Relaxed crystal structures

Li3Ni2TaO6 (Fddd), relaxed in r2SCAN+U:
{"group": "Fddd", "origin": 2, "cell": {"a": 8.477, "b": 5.917, "c": 17.672}, "sites": [["Ta", "8a", 0.125, 0.125, 0.125], ["Ni", "16g", 0.125, 0.125, 0.2934], ["Li", "16g", 0.125, 0.125, 0.4654], ["Li", "8b", 0.125, 0.125, 0.625], ["O", "16e", 0.3598, 0.125, 0.125], ["O", "32h", 0.12, 0.3634, 0.2052]]}

Mg4Ni2TiO8 (I4/mmm), relaxed in r2SCAN+U:
{"group": "I4/mmm", "cell": {"a": 5.942, "c": 8.411}, "sites": [["Ti", "2a", 0, 0, 0], ["Ni", "4c", 0, 0.5, 0], ["Mg", "8f", 0.25, 0.25, 0.25], ["O", "4d", 0, 0.5, 0.25], ["O", "4e", 0, 0, 0.2314], ["O", "8h", 0.2332, 0.2332, 0]]}

Mg4Ni2GeO8 (I4/mmm), relaxed in r2SCAN+U:
{"group": "I4/mmm", "cell": {"a": 5.915, "c": 8.368}, "sites": [["Ge", "2a", 0, 0, 0], ["Ni", "4c", 0, 0.5, 0], ["Mg", "8f", 0.25, 0.25, 0.25], ["O", "4d", 0, 0.5, 0.25], ["O", "4e", 0, 0, 0.2277], ["O", "8h", 0.2273, 0.2273, 0]]}

MgNiGeO4 (Imma), relaxed in r2SCAN+U:
{"group": "Imma", "cell": {"a": 5.79, "b": 8.353, "c": 5.969}, "sites": [["Ni", "4a", 0, 0, 0], ["Mg", "4b", 0, 0, 0.5], ["Ge", "4c", 0.25, 0.25, 0.25], ["O", "8g", 0.25, 0.0252, 0.25], ["O", "4e", 0, 0.25, 0.0368], ["O", "4e", 0, 0.25, 0.4618]]}

Mg4Ni2SiO8 (I4/mmm), relaxed in r2SCAN+U:
{"group": "I4/mmm", "cell": {"a": 5.863, "c": 8.292}, "sites": [["Si", "2a", 0, 0, 0], ["Ni", "4c", 0, 0.5, 0], ["Mg", "8f", 0.25, 0.25, 0.25], ["O", "4d", 0, 0.5, 0.25], ["O", "4e", 0, 0, 0.219], ["O", "8h", 0.218, 0.218, 0]]}

Mg2SiO4 (Pnma), no spin, relaxed in r2SCAN+U:
{"group": "Pbnm", "cell": {"a": 4.752, "b": 10.183, "c": 5.975}, "sites": [["Mg", "4a", 0, 0, 0], ["Mg", "4c", 0.9913, 0.2769, 0.25], ["Si", "4c", 0.4259, 0.0938, 0.25], ["O", "4c", 0.7659, 0.0915, 0.25], ["O", "4c", 0.2221, 0.4465, 0.25], ["O", "8d", 0.2765, 0.163, 0.0327]]}

Mg3Ni2Al2O8 (C2/m), relaxed in PBEsol:
{"group": "C2/m", "cell": {"a": 8.169, "b": 8.274, "c": 5.707, "beta": 134.2}, "sites": [["Al", "2a", 0, 0, 0], ["Al", "2c", 0, 0, 0.5], ["Mg", "2d", 0, 0.5, 0.5], ["Ni", "4e", 0.25, 0.25, 0], ["Mg", "4f", 0.25, 0.25, 0.5], ["O", "4g", 0, 0.2273, 0], ["O", "4h", 0, 0.2382, 0.5], ["O", "4i", 0.2221, 0, 0.9761], ["O", "4i", 0.2241, 0, 0.4666]]}

Mg3Ni2Al2O8 (C2/m), relaxed in r2SCAN+U:
{"group": "C2/m", "cell": {"a": 8.194, "b": 8.304, "c": 5.729, "beta": 134.24}, "sites": [["Al", "2a", 0, 0, 0], ["Al", "2c", 0, 0, 0.5], ["Mg", "2d", 0, 0.5, 0.5], ["Ni", "4e", 0.25, 0.25, 0], ["Mg", "4f", 0.25, 0.25, 0.5], ["O", "4g", 0, 0.2259, 0], ["O", "4h", 0, 0.2383, 0.5], ["O", "4i", 0.2207, 0, 0.9755], ["O", "4i", 0.2236, 0, 0.466]]}

Mg3Ni2Ga2O8 (C2/m), relaxed in r2SCAN+U:
{"group": "C2/m", "cell": {"a": 8.298, "b": 8.409, "c": 5.84, "beta": 134.59}, "sites": [["Ga", "2a", 0, 0, 0], ["Ga", "2c", 0, 0, 0.5], ["Mg", "2d", 0, 0.5, 0.5], ["Ni", "4e", 0.25, 0.25, 0], ["Mg", "4f", 0.25, 0.25, 0.5], ["O", "4g", 0, 0.2316, 0], ["O", "4h", 0, 0.2454, 0.5], ["O", "4i", 0.2299, 0, 0.9828], ["O", "4i", 0.2322, 0, 0.4762]]}

MgGa2O4 (P4122), no spin, relaxed in r2SCAN+U:
{"group": "P4_122", "cell": {"a": 5.85, "c": 8.264}, "sites": [["Ga", "4c", 0.2534, 0.2534, 0.375], ["Mg", "4a", 0, 0.2449, 0], ["Ga", "4b", 0.5, 0.2427, 0], ["O", "8d", 0.9895, 0.7421, 0.251], ["O", "8d", 0.5136, 0.258, 0.2399]]}

Mg2Ni4GeO8 (I4/mmm), relaxed in PBEsol:
{"group": "I4/mmm", "cell": {"a": 5.868, "c": 8.253}, "sites": [["Ge", "2a", 0, 0, 0], ["Mg", "4c", 0, 0.5, 0], ["Ni", "8f", 0.25, 0.25, 0.25], ["O", "4d", 0, 0.5, 0.25], ["O", "4e", 0, 0, 0.231], ["O", "8h", 0.2293, 0.2293, 0]]}

Zn4Ni2GeO8 (I4/mmm), relaxed in PBEsol:
{"group": "I4/mmm", "cell": {"a": 5.936, "c": 8.44}, "sites": [["Ge", "2a", 0, 0, 0], ["Ni", "4c", 0, 0.5, 0], ["Zn", "8f", 0.25, 0.25, 0.25], ["O", "4d", 0, 0.5, 0.25], ["O", "4e", 0, 0, 0.226], ["O", "8h", 0.2276, 0.2276, 0]]}

Mg9Ni4Al2O16 (P4/mmm), relaxed in r2SCAN+U:
{"group": "P4/mmm", "cell": {"a": 5.888, "c": 8.329}, "sites": [["Al", "1a", 0, 0, 0], ["Al", "1d", 0.5, 0.5, 0.5], ["Mg", "1b", 0, 0, 0.5], ["Mg", "8r", 0.2547, 0.2547, 0.2425], ["Ni", "2f", 0, 0.5, 0], ["Ni", "2e", 0, 0.5, 0.5], ["O", "4j", 0.2247, 0.2247, 0], ["O", "4k", 0.2589, 0.2589, 0.5], ["O", "4i", 0, 0.5, 0.2502], ["O", "2g", 0, 0, 0.2486], ["O", "2h", 0.5, 0.5, 0.2784]]}

Mg9Ni4Al2O16 (P4/mmm), relaxed in PBEsol:
{"group": "P4/mmm", "cell": {"a": 5.87, "c": 8.304}, "sites": [["Al", "1a", 0, 0, 0], ["Al", "1d", 0.5, 0.5, 0.5], ["Mg", "1b", 0, 0, 0.5], ["Mg", "8r", 0.2549, 0.2549, 0.2426], ["Ni", "2f", 0, 0.5, 0], ["Ni", "2e", 0, 0.5, 0.5], ["O", "4j", 0.2257, 0.2257, 0], ["O", "4k", 0.2588, 0.2588, 0.5], ["O", "4i", 0, 0.5, 0.2499], ["O", "2g", 0, 0, 0.248], ["O", "2h", 0.5, 0.5, 0.2776]]}

Mg4Ni2SiO8 (I4/mmm), relaxed in HSE06:
{"group": "I4/mmm", "cell": {"a": 5.856, "c": 8.284}, "sites": [["Si", "2a", 0, 0, 0], ["Ni", "4c", 0, 0.5, 0], ["Mg", "8f", 0.25, 0.25, 0.25], ["O", "4d", 0, 0.5, 0.25], ["O", "4e", 0, 0, 0.2186], ["O", "8h", 0.2176, 0.2176, 0]]}
